Relaxed structures: Fr2ZnSe2

One point defect at a time was put into Fr2ZnSe2: Se vacancy; Fr interstitial. The perfect cell has 30 atoms. Its lattice was held, and the atoms relaxed.

Fr2ZnSe2 (Ibam), relaxed in r2SCAN+D3(BJ)-ATM:
{"group": "Ibam", "cell": {"a": 7.55, "b": 14.612, "c": 6.685}, "sites": [["Fr", "8j", 0.1707, 0.3518, 0], ["Se", "8j", 0.171, 0.0928, 0], ["Zn", "4a", 0, 0, 0.25]]}

A neutral Se vacancy in Fr2ZnSe2 (Ibam), 30-atom cell, relaxed in r2SCAN:
29
Lattice="3.805 7.3678 -3.3638 -3.805 7.3678 3.3638 7.61 0 13.4551" pbc="T T T"
Zn 3.851 7.391 -1.315
Se 2.294 5.799 0.022
Fr 1.14 9.476 0.02
Zn 3.902 7.421 1.276
Se 5.139 6.045 3.218
Se 2.593 8.707 3.211
Fr 1.32 5.26 3.328
Fr 2.527 12.423 3.337
Fr -1.337 9.482 3.42
Se -2.535 6.024 3.509
Zn 3.854 7.361 4.915
Fr 1.466 9.587 6.642
Fr 2.51 2.159 6.671
Fr 6.308 5.223 6.701
Se 2.544 6.045 6.658
Se 5.098 8.74 6.664
Fr 5.148 12.589 6.715
Zn 3.814 7.383 8.38
Fr 8.897 5.226 10.143
Se 5.069 6.044 10.091
Se 2.516 8.748 10.072
Fr 6.271 9.556 10.108
Se 6.297 13.418 10.141
Fr 5.156 2.202 10.165
Se 10.178 8.722 10.268
Zn 3.785 7.385 11.804
Fr 6.2 5.153 13.515
Se 5.046 8.724 13.519
Zn 3.789 7.364 15.266

A neutral Se vacancy in Fr2ZnSe2 (Ibam), 30-atom cell, relaxed in PBEsol:
29
Lattice="3.7356 7.2431 -3.3249 -3.7356 7.2431 3.3249 7.4711 0 13.2997" pbc="T T T"
Zn 3.787 7.27 -1.305
Se 2.236 5.691 0.024
Fr 1.13 9.307 0.019
Zn 3.835 7.297 1.272
Se 5.06 5.928 3.173
Se 2.531 8.571 3.169
Fr 1.306 5.181 3.287
Fr 2.474 12.219 3.297
Fr -1.318 9.317 3.375
Se -2.476 5.905 3.472
Zn 3.785 7.235 4.862
Fr 2.455 2.118 6.597
Fr 6.183 5.144 6.622
Se 2.481 5.927 6.581
Se 5.021 8.611 6.586
Fr 1.452 9.417 6.561
Fr 5.064 12.387 6.637
Zn 3.745 7.259 8.285
Fr 8.745 5.147 10.029
Se 4.996 5.923 9.975
Se 2.455 8.62 9.955
Fr 6.148 9.385 9.993
Se 6.163 13.175 10.022
Fr 5.073 2.157 10.051
Se 9.977 8.588 10.152
Zn 3.716 7.26 11.665
Fr 6.076 5.073 13.363
Se 4.969 8.594 13.364
Zn 3.718 7.238 15.086

A neutral Fr interstitial in Fr2ZnSe2 (Ibam), 30-atom cell, relaxed in r2SCAN:
{"group": "C2", "cell": {"a": 10.157, "b": 14.736, "c": 15.458, "beta": 101.99}, "sites": [["Fr", "2b", 0, 0.9136, 0.5], ["Fr", "4c", 0.0192, 0.2684, 0.133], ["Fr", "4c", 0.0878, 0.0911, 0.6811], ["Fr", "4c", 0.1163, 0.771, 0.195], ["Fr", "4c", 0.1532, 0.5648, 0.6947], ["Fr", "4c", 0.2025, 0.5692, 0.9709], ["Fr", "4c", 0.2368, 0.2353, 0.4958], ["Se", "4c", 0.0192, 0.0074, 0.1374], ["Se", "4c", 0.0554, 0.3329, 0.6462], ["Se", "4c", 0.1149, 0.5066, 0.1801], ["Se", "4c", 0.1646, 0.8219, 0.7054], ["Se", "4c", 0.1818, 0.5088, 0.4595], ["Se", "4c", 0.2005, 0.8242, 0.9802], ["Zn", "2a", 0, 0.9153, 0], ["Zn", "2b", 0, 0.4192, 0.5], ["Zn", "4c", 0.1443, 0.4172, 0.321], ["Zn", "4c", 0.1835, 0.9152, 0.8433]]}

A neutral Fr interstitial in Fr2ZnSe2 (Ibam), 30-atom cell, relaxed in PBEsol:
{"group": "C2", "cell": {"a": 10.002, "b": 14.486, "c": 15.255, "beta": 102.35}, "sites": [["Fr", "2b", 0, 0.9129, 0.5], ["Fr", "4c", 0.0213, 0.2696, 0.1337], ["Fr", "4c", 0.0831, 0.0897, 0.6799], ["Fr", "4c", 0.1173, 0.7713, 0.1945], ["Fr", "4c", 0.1493, 0.5654, 0.6935], ["Fr", "4c", 0.2034, 0.5669, 0.9715], ["Fr", "4c", 0.236, 0.2378, 0.4967], ["Se", "4c", 0.0227, 0.0081, 0.1385], ["Se", "4c", 0.0551, 0.3324, 0.6469], ["Se", "4c", 0.1165, 0.5085, 0.181], ["Se", "4c", 0.1604, 0.8202, 0.7032], ["Se", "4c", 0.1856, 0.5105, 0.4621], ["Se", "4c", 0.2014, 0.8217, 0.9795], ["Zn", "2a", 0, 0.9141, 0], ["Zn", "2b", 0, 0.4197, 0.5], ["Zn", "4c", 0.1474, 0.4176, 0.3222], ["Zn", "4c", 0.1813, 0.9152, 0.8422]]}

A neutral Fr interstitial in Fr2ZnSe2 (Ibam), 30-atom cell, relaxed in r2SCAN+D3(BJ)-ATM:
{"group": "C2", "cell": {"a": 10.084, "b": 14.612, "c": 15.355, "beta": 102.07}, "sites": [["Fr", "2b", 0, 0.9145, 0.5], ["Fr", "4c", 0.0191, 0.2675, 0.1329], ["Fr", "4c", 0.0873, 0.0915, 0.6807], ["Fr", "4c", 0.1169, 0.7703, 0.1952], ["Fr", "4c", 0.1544, 0.5651, 0.6949], ["Fr", "4c", 0.2024, 0.57, 0.9708], ["Fr", "4c", 0.2383, 0.2355, 0.4966], ["Se", "4c", 0.0205, 0.0078, 0.1379], ["Se", "4c", 0.0565, 0.3326, 0.647], ["Se", "4c", 0.1136, 0.507, 0.1794], ["Se", "4c", 0.1633, 0.8212, 0.7051], ["Se", "4c", 0.1818, 0.5095, 0.4595], ["Se", "4c", 0.2015, 0.8238, 0.9808], ["Zn", "2a", 0, 0.9151, 0], ["Zn", "2b", 0, 0.4188, 0.5], ["Zn", "4c", 0.1443, 0.4171, 0.3207], ["Zn", "4c", 0.1836, 0.9153, 0.8434]]}
